Relaxed surfaces of Cu2ZnSiTe2Se2 (C2)

Miller indices refer to the conventional cell with roughly a = 12.9 Å, b = 5.8 Å, c = 5.8 Å, beta = 116.0°. A slab's termination, or an adsorbate's site, needn't be the most stable one. Unless it was free, the lattice is the bulk crystal's, which may come from another functional.

A (11-2) slab (10 Cu, 10 Se, 5 Si, 10 Te and 5 Zn atoms), relaxed in r2SCAN+rVV10 with the first 13 atoms held:
40
Lattice="6.9736 0 0 0.0142 10.7414 0 0 0 26.4336" pbc="T T F"
Se 3.49 6.193 11.458
Si 5.704 6.813 11.804
Te 4.647 2.237 12.13
Cu 0.012 3.144 12.506
Te 5.633 9.192 12.673
Zn 1.137 10.068 12.955
Se 6.885 5.421 13.244
Cu 2.188 6.132 13.468
Se 1.13 1.6 13.958
Si 3.344 2.22 14.304
Te 2.302 8.386 14.63
Cu 4.64 9.293 15.006
Te 3.273 4.6 15.173
Te 2.479 0.26 7.215
Te 3.153 8.225 7.477
Se 4.317 3.998 8.006
Cu 4.308 1.697 8.098
Zn 5.331 8.55 8.746
Se 5.923 0.14 8.895
Cu 6.321 4.367 9.038
Si 1.174 0.608 9.399
Te 0.018 6.775 9.618
Cu 2.479 7.755 9.902
Te 1.098 3.022 10.168
Zn 3.644 3.93 10.289
Se 2.313 9.97 10.848
Cu 4.615 10.722 10.909
Zn 5.814 5.48 15.441
Se 4.558 0.845 15.734
Cu 6.938 1.463 16.085
Se 5.765 7.756 16.462
Si 1.053 8.339 16.854
Te 6.891 3.789 17.132
Zn 3.025 1.188 17.57
Cu 2.374 4.709 17.597
Te 0.831 10.637 17.92
Cu 4.269 6.704 18.007
Se 1.997 6.999 18.424
Si 4.858 4.608 18.518
Se 3.342 3.012 19.126

A (100) slab (6 Cu, 6 Se, 3 Si, 6 Te and 3 Zn atoms), relaxed in r2SCAN+rVV10:
24
Lattice="5.7067 0 0 0 5.7367 0 0 0 31.4121" pbc="T T F"
Cu 0.129 0.088 8.288
Te 4.037 4.262 8.361
Se 1.741 1.591 8.586
Zn 5.687 2.812 9.923
Si 2.847 0.118 9.988
Se 4.239 1.362 11.384
Te 1.455 4.373 11.509
Cu 2.986 2.824 12.818
Cu 5.499 5.717 12.868
Te 1.313 1.497 14.204
Se 4.27 4.236 14.286
Si 5.626 2.987 15.706
Zn 2.772 5.621 15.706
Se 1.274 4.236 17.127
Te 4.232 1.497 17.208
Cu 0.045 5.717 18.544
Cu 2.559 2.824 18.594
Te 4.09 4.373 19.903
Se 1.306 1.362 20.029
Si 2.697 0.118 21.425
Zn 5.564 2.812 21.489
Se 3.803 1.591 22.826
Cu 5.415 0.088 23.124
Te 1.508 4.262 23.051

A (210) slab (12 Cu, 12 Se, 6 Si, 12 Te and 6 Zn atoms), relaxed in r2SCAN+rVV10 with the first 16 atoms held:
48
Lattice="5.7067 0 0 0.1622 16.2023 0 0 0 24.5562" pbc="T T F"
Cu 5.501 2.039 11.23
Se 4.205 4.054 11.203
Zn 5.707 6.035 11.181
Te 4.235 8.23 11.241
Cu 0.206 10.134 11.235
Se 4.436 16.183 11.225
Si 5.788 14.296 11.34
Te 4.406 12.171 11.35
Se 1.433 14.187 13.228
Zn 2.934 16.167 13.206
Te 1.301 2.16 13.266
Cu 2.978 4.065 13.261
Se 1.501 10.114 13.251
Cu 2.729 12.171 13.255
Te 1.471 6.101 13.376
Si 2.853 8.226 13.365
Se 4.26 16.133 6.828
Te 4.4 8.184 6.958
Te 4.065 4.116 7.122
Se 4.343 12.087 7.197
Zn 5.178 1.797 7.718
Cu 5.443 6.082 7.822
Cu 5.152 14.235 7.766
Si 5.361 10.22 7.899
Cu 3.24 0.012 9.025
Cu 2.911 8.119 9.061
Se 1.501 10.111 9.196
Zn 2.886 12.233 9.212
Te 1.481 14.404 9.231
Te 1.526 1.982 9.345
Si 2.823 4.157 9.299
Se 1.556 6.117 9.257
Se 4.348 4.093 15.248
Se 4.191 8.011 15.233
Zn 5.65 9.955 15.249
Te 4.27 12.327 15.298
Si 5.622 2.156 15.394
Te 4.473 16.167 15.387
Cu 0.11 6.059 15.548
Cu 0.461 14.133 15.515
Si 2.105 12.543 16.527
Zn 2.375 4.256 16.726
Cu 2.39 8.244 16.736
Cu 2.255 0.121 16.776
Se 1.17 2.156 17.284
Te 1.272 10.361 17.471
Se 1.513 14.366 17.677
Te 1.284 6.273 17.782

A (22-1) slab (10 Cu, 10 Se, 5 Si, 10 Te and 5 Zn atoms), relaxed in r2SCAN+rVV10 with the first 14 atoms held:
40
Lattice="6.9736 0 0 -0.0768 10.7522 0 0 0 26.2523" pbc="T T F"
Te 5.618 3.027 11.088
Cu 6.802 7.539 11.295
Se 4.525 6.873 11.63
Si 5.69 0.716 12.125
Se 3.476 0.03 12.309
Cu 4.626 4.727 12.69
Te 2.287 3.814 13.052
Zn 3.392 8.454 13.177
Te 0.913 7.629 13.585
Cu 2.174 1.389 13.792
Se 6.87 0.723 14.127
Si 0.985 5.318 14.622
Se 5.744 4.633 14.807
Cu 6.894 9.329 15.187
Se 5.829 1.439 7.146
Si 0.451 2.937 7.831
Te 4.422 5.402 7.783
Cu 6.842 5.041 8.24
Te 3.138 9.081 8.372
Cu 4.682 2.992 8.673
Zn 5.298 10.42 8.689
Se 2.267 2.211 9.131
Si 3.417 6.84 9.569
Se 1.166 6.193 9.85
Cu 2.459 0.037 10.112
Te -0.025 9.975 10.597
Zn 1.191 3.841 10.693
Te 4.531 8.396 15.565
Zn 5.839 2.3 15.796
Te 3.299 1.45 16.064
Cu 4.88 6.082 16.536
Se 2.232 5.4 16.556
Cu 1.811 3.14 17.102
Si 3.278 9.915 17.22
Se 0.984 9.273 17.371
Zn 0.485 6.82 17.611
Cu 6.239 10.601 18.242
Te 6.718 2.575 18.273
Te 5.682 5.341 18.778
Se 4.257 9.902 19.191

A (30-1) slab (12 Cu, 12 Se, 6 Si, 12 Te and 6 Zn atoms), relaxed in r2SCAN+rVV10 with the first 16 atoms held:
48
Lattice="5.7367 0 0 0 16.2749 0 0 0 24.5266" pbc="T T F"
Cu 5.727 6.213 11.141
Se 4.267 12.229 11.211
Te 4.382 16.262 11.16
Si 0.143 2.029 11.26
Se 4.267 8.105 11.31
Zn 5.653 10.167 11.26
Te 4.382 4.072 11.361
Cu 5.727 14.121 11.379
Cu 2.859 12.321 13.147
Se 1.399 2.062 13.217
Te 1.514 6.095 13.165
Zn 2.785 0 13.266
Si 3.011 8.137 13.266
Se 1.399 14.213 13.316
Cu 2.859 3.954 13.385
Te 1.514 10.18 13.367
Se 4.262 0.129 6.839
Te 4.454 8.196 6.852
Te 4.264 4.173 7.191
Se 4.169 12.283 7.312
Cu 5.384 10.332 7.762
Zn 5.213 14.476 7.756
Cu 5.207 1.946 7.917
Si 5.15 6.285 8.242
Cu 3.173 0.034 8.916
Cu 3.265 7.864 9.091
Se 1.476 6.154 9.232
Te 1.637 10.038 9.195
Se 1.388 1.872 9.333
Zn 2.71 3.9 9.266
Si 2.986 12.197 9.253
Te 1.573 14.292 9.36
Se 4.256 8.295 15.193
Te 4.441 12.15 15.166
Te 4.506 0.129 15.332
Se 4.344 4.013 15.295
Zn 5.579 6.267 15.26
Si 0.118 14.245 15.274
Cu 0.397 2.303 15.435
Cu 0.305 10.133 15.61
Si 2.281 3.882 16.285
Cu 2.339 8.221 16.609
Zn 2.345 11.966 16.77
Cu 2.516 16.11 16.764
Se 1.301 14.158 17.214
Te 1.395 5.994 17.336
Te 1.586 1.971 17.675
Se 1.394 10.038 17.688

A (101) slab (12 Cu, 12 Se, 6 Si, 12 Te and 6 Zn atoms), relaxed in r2SCAN+rVV10:
48
Lattice="5.7367 0 0 0 16.0457 0 0 0 24.6619" pbc="T T F"
Se 1.257 3.865 6.849
Te 1.503 11.808 6.825
Se 1.59 7.666 7.236
Te 1.546 16.03 7.161
Cu 0.558 9.697 7.756
Cu 0.235 2.021 7.899
Zn 0.341 13.786 7.881
Si 0.735 5.699 8.001
Cu 2.418 4.012 8.952
Cu 2.562 12.135 9.103
Si 2.917 0 9.249
Se 4.069 2.042 9.267
Te 4.324 5.799 9.287
Zn 2.834 8.08 9.326
Te 4.341 10.187 9.271
Se 4.111 14.036 9.349
Se 1.374 11.951 11.246
Cu 5.651 13.877 11.2
Zn 5.538 1.99 11.294
Te 1.412 4.121 11.31
Se 1.274 8.029 11.29
Si 0.085 10.033 11.318
Te 1.417 15.941 11.31
Cu 5.568 6.111 11.495
Cu 2.7 7.874 13.167
Si 2.953 3.952 13.344
Se 4.242 2.034 13.416
Se 4.142 5.956 13.372
Te 4.28 9.865 13.352
Zn 2.67 11.996 13.368
Te 4.285 14.09 13.352
Cu 2.783 0.108 13.462
Zn 5.703 5.905 15.336
Se 1.243 15.995 15.313
Te 1.473 3.799 15.391
Te 1.456 8.187 15.375
Se 1.201 11.944 15.395
Si 0.049 13.986 15.413
Cu 5.431 1.85 15.559
Cu 5.286 9.974 15.71
Si 3.604 8.286 16.661
Zn 3.209 0.199 16.781
Cu 3.103 11.964 16.763
Cu 3.426 4.289 16.906
Se 4.459 6.32 17.426
Te 4.414 14.001 17.501
Te 4.371 2.178 17.837
Se 4.125 10.12 17.813

A (110) slab (12 Cu, 12 Se, 6 Si, 12 Te and 6 Zn atoms), relaxed in r2SCAN+rVV10 with the first 22 atoms held:
48
Lattice="6.9736 0 0 -2.4364 10.4728 0 0 0 29.6442" pbc="T T F"
Se 2.372 0.609 11.652
Se 4.64 5.845 11.652
Zn 5.774 3.718 12.258
Zn 1.069 8.954 12.258
Te 1.278 4.248 13.01
Te 3.547 9.484 13.01
Cu 2.271 1.99 13.608
Cu 4.54 7.226 13.608
Te 4.609 2.619 14.361
Te -0.096 7.855 14.361
Si 5.912 0.548 15.024
Si 1.207 5.785 15.024
Se 1.152 1.062 15.513
Se 3.421 6.299 15.513
Cu 4.723 4.397 16.168
Cu 0.018 9.634 16.168
Se 0.026 4.823 16.781
Se 2.295 10.059 16.781
Zn 1.16 2.696 17.386
Zn 3.428 7.932 17.386
Te 3.638 3.225 18.138
Te -1.067 8.462 18.138
Te 3.721 0.479 7.721
Te -1.058 5.368 7.736
Te 2.398 3.791 9.025
Cu 1.671 8.87 8.993
Zn -0.657 10.068 9.03
Cu -0.062 3.53 9.088
Te 4.271 8.632 9.083
Si -1.234 6.642 9.782
Si 3.599 1.814 9.923
Se 5.841 2.033 10.493
Se 0.945 7.286 10.473
Cu -2.279 10.46 10.912
Cu 2.368 5.365 10.992
Cu -0.131 6.158 18.808
Cu 4.472 0.907 18.869
Te 2.25 6.871 19.436
Te -0.022 1.552 19.456
Si 3.715 4.904 20.135
Si -1.249 9.842 20.247
Zn 2.617 2.102 20.717
Cu 0.482 3.625 20.765
Se -1.149 5.343 20.794
Se 0.98 10.346 20.79
Cu 2.844 8.801 20.866
Se 2.527 4.107 21.948
Se 4.741 9.21 22.093

A (20-1) slab (12 Cu, 12 Se, 6 Si, 12 Te and 6 Zn atoms), relaxed in r2SCAN+rVV10 with the first 22 atoms held:
48
Lattice="7.0397 0 0 -2.3648 10.4778 0 0 0 29.4926" pbc="T T F"
Se 1.164 4.231 11.517
Se 3.501 9.47 11.517
Zn 5.864 3.757 12.208
Zn 1.161 8.996 12.208
Se 2.316 0.576 12.898
Se 4.654 5.815 12.898
Cu 2.369 5.235 13.328
Cu -2.333 10.474 13.328
Te 5.824 2.026 14.205
Te 1.122 7.264 14.205
Si 3.413 1.462 14.746
Si -1.289 6.701 14.746
Te 2.222 3.632 15.288
Te 4.56 8.871 15.288
Cu -0.121 3.205 16.165
Cu 2.217 8.444 16.165
Se 3.487 0.054 16.595
Se 5.825 5.293 16.595
Zn 3.485 4.818 17.285
Zn -1.218 10.057 17.285
Se -0.063 1.637 17.975
Se 2.275 6.876 17.975
Se 0.225 4.877 7.653
Se 2.411 10.37 7.753
Zn 2.3 8.17 8.516
Cu 5.364 4.238 8.712
Cu 0.375 9.705 8.824
Te 1.115 1.116 8.885
Te 3.502 6.04 9.016
Si 1.073 5.504 9.589
Si 5.906 0.491 9.702
Te 4.557 2.568 10.31
Te -0.107 7.743 10.257
Cu 2.133 2.08 10.999
Cu 4.47 7.327 11.004
Cu 4.713 0.975 18.46
Cu 0.022 6.111 18.589
Te 3.317 3.047 19.214
Te -1.15 8.308 19.229
Si 3.434 8.041 19.784
Si 0.926 2.351 19.941
Zn 1.809 5.671 20.395
Te -0.37 4.458 20.583
Te 2.369 10.106 20.596
Cu 4.145 4.807 20.694
Cu -0.094 10.009 20.682
Se 3.432 6.756 21.722
Se 1.078 1.183 21.775

A (100) slab (8 Cu, 8 Se, 4 Si, 8 Te and 4 Zn atoms), relaxed in r2SCAN+rVV10 with the first 10 atoms held:
32
Lattice="5.7067 0 0 0 5.7367 0 0 0 37.1322" pbc="T T F"
Si 5.626 3.011 15.706
Zn 2.772 5.653 15.706
Se 1.271 4.267 17.12
Te 4.244 1.514 17.213
Cu 2.566 2.859 18.562
Cu 0.044 5.727 18.57
Te 4.073 4.382 19.919
Se 1.339 1.399 20.012
Si 2.691 0.143 21.426
Zn 5.544 2.785 21.426
Cu 0.118 0.114 8.29
Te 4.029 4.283 8.36
Se 1.734 1.612 8.589
Zn 5.673 2.829 9.925
Si 2.838 0.135 9.988
Se 4.231 1.376 11.387
Te 1.444 4.39 11.507
Cu 2.977 2.841 12.811
Cu 5.492 5.731 12.875
Te 1.307 1.518 14.201
Se 4.259 4.252 14.288
Se 4.058 1.383 22.844
Te 1.303 4.386 22.931
Cu 2.825 2.862 24.257
Cu 5.34 5.709 24.321
Te 1.166 1.521 25.625
Se 4.086 4.245 25.745
Si 5.478 3.003 27.145
Zn 2.644 5.697 27.207
Se 0.876 4.481 28.543
Te 4.287 1.414 28.772
Cu 2.492 2.983 28.842
